Relaxed crystal structures

MnZn2Ga2P4 (Pbcm), relaxed in r2SCAN+rVV10:
{"group": "Pbcm", "cell": {"a": 3.903, "b": 6.756, "c": 25.886}, "sites": [["Mn", "4d", 0.1205, 0.1252, 0.25], ["Zn", "8e", 0.235, 0.0834, 0.0391], ["Ga", "8e", 0.2701, 0.7414, 0.1585], ["P", "4c", 0.7337, 0.25, 0], ["P", "4d", 0.3767, 0.8128, 0.25], ["P", "8e", 0.2336, 0.0743, 0.1304]]}

MnZn2Ga2P4 (I-42m), relaxed in r2SCAN+rVV10:
{"group": "I-42m", "cell": {"a": 5.507, "c": 11.166}, "sites": [["Mn", "2a", 0, 0, 0], ["Zn", "4c", 0, 0.5, 0], ["Ga", "4e", 0, 0, 0.254], ["P", "8i", 0.2498, 0.2498, 0.1266]]}

MnZn2Ga2P4 (R3m), relaxed in r2SCAN+rVV10:
{"group": "R3m", "cell": {"a": 3.896, "c": 38.585}, "sites": [["P", "3a", 0, 0, 0], ["Ga", "3a", 0, 0, 0.6862], ["P", "3a", 0, 0, 0.7476], ["Ga", "3a", 0, 0, 0.4336], ["P", "3a", 0, 0, 0.4948], ["Zn", "3a", 0, 0, 0.1769], ["Mn", "3a", 0, 0, 0.5568], ["P", "3a", 0, 0, 0.2464], ["Zn", "3a", 0, 0, 0.9406]]}

MgZn2Ga2P4 (R3m), no spin, relaxed in r2SCAN+rVV10:
{"group": "R3m", "cell": {"a": 3.916, "c": 39.546}, "sites": [["P", "3a", 0, 0, 0], ["Ga", "3a", 0, 0, 0.6853], ["P", "3a", 0, 0, 0.7455], ["Ga", "3a", 0, 0, 0.4307], ["P", "3a", 0, 0, 0.491], ["Zn", "3a", 0, 0, 0.1689], ["Mg", "3a", 0, 0, 0.5545], ["P", "3a", 0, 0, 0.2491], ["Zn", "3a", 0, 0, 0.9416]]}

MgZn2Ga2P4 (Cm), no spin, relaxed in r2SCAN+rVV10:
{"group": "Cm", "cell": {"a": 6.771, "b": 3.909, "c": 13.551, "beta": 99.74}, "sites": [["Mg", "2a", 0, 0, 0], ["Zn", "2a", 0.2485, 0, 0.684], ["Zn", "2a", 0.6108, 0, 0.8352], ["Ga", "2a", 0.4947, 0, 0.4755], ["Ga", "2a", 0.7507, 0, 0.2426], ["P", "2a", 0.0648, 0, 0.1858], ["P", "2a", 0.3005, 0, 0.9021], ["P", "2a", 0.5731, 0, 0.6541], ["P", "2a", 0.8096, 0, 0.4205]]}

MnZn2Ga2P4 (P-421m), relaxed in r2SCAN+rVV10:
{"group": "P-42_1m", "cell": {"a": 5.535, "c": 10.991}, "sites": [["Zn", "2a", 0, 0, 0], ["Ga", "2b", 0, 0, 0.5], ["Mn", "2c", 0, 0.5, 0.0044], ["Zn", "2c", 0, 0.5, 0.2638], ["Ga", "2c", 0, 0.5, 0.7329], ["P", "4e", 0.2457, 0.7457, 0.8711], ["P", "4e", 0.2488, 0.7488, 0.3781]]}

MnZn2Ga2P4 (P-421m), relaxed in r2SCAN+rVV10:
{"group": "P-42_1m", "cell": {"a": 5.521, "c": 44.077}, "sites": [["Mn", "2c", 0, 0.5, 0.0642], ["Mn", "2c", 0, 0.5, 0.9358], ["Mn", "2c", 0, 0.5, 0.1932], ["Mn", "2c", 0, 0.5, 0.8078], ["Zn", "2c", 0, 0.5, 0], ["Zn", "2c", 0, 0.5, 0.1284], ["Zn", "2c", 0, 0.5, 0.8715], ["Zn", "2c", 0, 0.5, 0.2584], ["Zn", "4d", 0, 0, 0.0642], ["Zn", "4d", 0, 0, 0.1928], ["Ga", "2c", 0, 0.5, 0.7406], ["Ga", "2c", 0, 0.5, 0.3785], ["Ga", "2c", 0, 0.5, 0.6218], ["Ga", "2c", 0, 0.5, 0.5], ["Ga", "4d", 0, 0, 0.3176], ["Ga", "4d", 0, 0, 0.4392], ["P", "4e", 0.25, 0.75, 0.0319], ["P", "4e", 0.2485, 0.7485, 0.1604], ["P", "4e", 0.248, 0.748, 0.2871], ["P", "4e", 0.2504, 0.7504, 0.4088], ["P", "4e", 0.2502, 0.7502, 0.5304], ["P", "4e", 0.2511, 0.7511, 0.652], ["P", "4e", 0.2475, 0.7475, 0.775], ["P", "4e", 0.2499, 0.7499, 0.9034]]}

MnZn2Ga2P4 (P2221), relaxed in r2SCAN+rVV10:
{"group": "P222_1", "cell": {"a": 44.005, "b": 5.525, "c": 5.528}, "sites": [["Mn", "2b", 0.032, 0.5, 0], ["Mn", "2a", 0.0959, 0, 0], ["Mn", "2a", 0.8397, 0, 0], ["Mn", "2b", 0.7779, 0.5, 0], ["Zn", "2a", 0.0312, 0, 0], ["Zn", "2b", 0.9672, 0.5, 0], ["Zn", "2a", 0.9049, 0, 0], ["Zn", "2b", 0.0969, 0.5, 0], ["Zn", "2a", 0.1605, 0, 0], ["Zn", "2b", 0.8411, 0.5, 0], ["Zn", "2a", 0.7745, 0, 0], ["Zn", "2b", 0.2251, 0.5, 0], ["Ga", "2a", 0.2865, 0, 0], ["Ga", "2b", 0.7122, 0.5, 0], ["Ga", "2a", 0.6521, 0, 0], ["Ga", "2b", 0.3478, 0.5, 0], ["Ga", "2a", 0.4086, 0, 0], ["Ga", "2b", 0.5912, 0.5, 0], ["Ga", "2a", 0.5304, 0, 0], ["Ga", "2b", 0.4696, 0.5, 0], ["P", "2c", 0, 0.251, 0.25], ["P", "4e", 0.064, 0.2503, 0.7511], ["P", "4e", 0.1279, 0.2482, 0.2509], ["P", "4e", 0.1919, 0.2495, 0.7525], ["P", "4e", 0.256, 0.2512, 0.25], ["P", "4e", 0.3174, 0.2482, 0.7512], ["P", "4e", 0.3783, 0.2507, 0.2504], ["P", "4e", 0.4391, 0.2497, 0.7501], ["P", "2d", 0.5, 0.2501, 0.25]]}

MnZn2Ga2P4 (P3m1), relaxed in r2SCAN+rVV10:
{"group": "P3m1", "cell": {"a": 3.89, "c": 12.907}, "sites": [["P", "1a", 0, 0, 0], ["Ga", "1b", "1/3", "2/3", 0.0588], ["P", "1b", "1/3", "2/3", 0.242], ["Ga", "1c", "2/3", "1/3", 0.3008], ["P", "1c", "2/3", "1/3", 0.4846], ["Zn", "1b", "1/3", "2/3", 0.5321], ["Mn", "1c", "2/3", "1/3", 0.6702], ["P", "1b", "1/3", "2/3", 0.739], ["Zn", "1a", 0, 0, 0.822]]}

MnZn2P2 (P-4m2), relaxed in r2SCAN+rVV10:
{"group": "P-4m2", "cell": {"a": 3.951, "c": 5.611}, "sites": [["Zn", "1a", 0, 0, 0], ["Mn", "1b", 0.5, 0.5, 0], ["Zn", "1c", 0.5, 0.5, 0.5], ["P", "2g", 0, 0.5, 0.2511]]}

MnZn2Ga2P4 (Cm), relaxed in r2SCAN+rVV10:
{"group": "Cm", "cell": {"a": 6.738, "b": 3.888, "c": 50.425, "beta": 92.25}, "sites": [["Mn", "2a", 0, 0, 0], ["Mn", "2a", 0.0297, 0, 0.1009], ["Mn", "2a", 0.3425, 0, 0.0311], ["Mn", "2a", 0.6854, 0, 0.0637], ["Zn", "2a", 0.1249, 0, 0.4707], ["Zn", "2a", 0.1897, 0, 0.5845], ["Zn", "2a", 0.3248, 0, 0.9713], ["Zn", "2a", 0.3841, 0, 0.1724], ["Zn", "2a", 0.6458, 0, 0.9291], ["Zn", "2a", 0.7053, 0, 0.1309], ["Zn", "2a", 0.8406, 0, 0.5169], ["Zn", "2a", 0.9051, 0, 0.6307], ["Ga", "2a", 0.0868, 0, 0.2949], ["Ga", "2a", 0.2388, 0, 0.6824], ["Ga", "2a", 0.2947, 0, 0.8685], ["Ga", "2a", 0.4382, 0, 0.3569], ["Ga", "2a", 0.5918, 0, 0.7445], ["Ga", "2a", 0.7352, 0, 0.2329], ["Ga", "2a", 0.7911, 0, 0.419], ["Ga", "2a", 0.9432, 0, 0.8065], ["P", "2a", 0.0443, 0, 0.1503], ["P", "2a", 0.1004, 0, 0.3418], ["P", "2a", 0.2404, 0, 0.635], ["P", "2a", 0.2809, 0, 0.8216], ["P", "2a", 0.3569, 0, 0.08], ["P", "2a", 0.3975, 0, 0.2178], ["P", "2a", 0.4532, 0, 0.4037], ["P", "2a", 0.5114, 0, 0.5292], ["P", "2a", 0.5189, 0, 0.5721], ["P", "2a", 0.5767, 0, 0.6976], ["P", "2a", 0.6324, 0, 0.8836], ["P", "2a", 0.672, 0, 0.0182], ["P", "2a", 0.749, 0, 0.2798], ["P", "2a", 0.7896, 0, 0.4663], ["P", "2a", 0.9295, 0, 0.7596], ["P", "2a", 0.9856, 0, 0.9511]]}
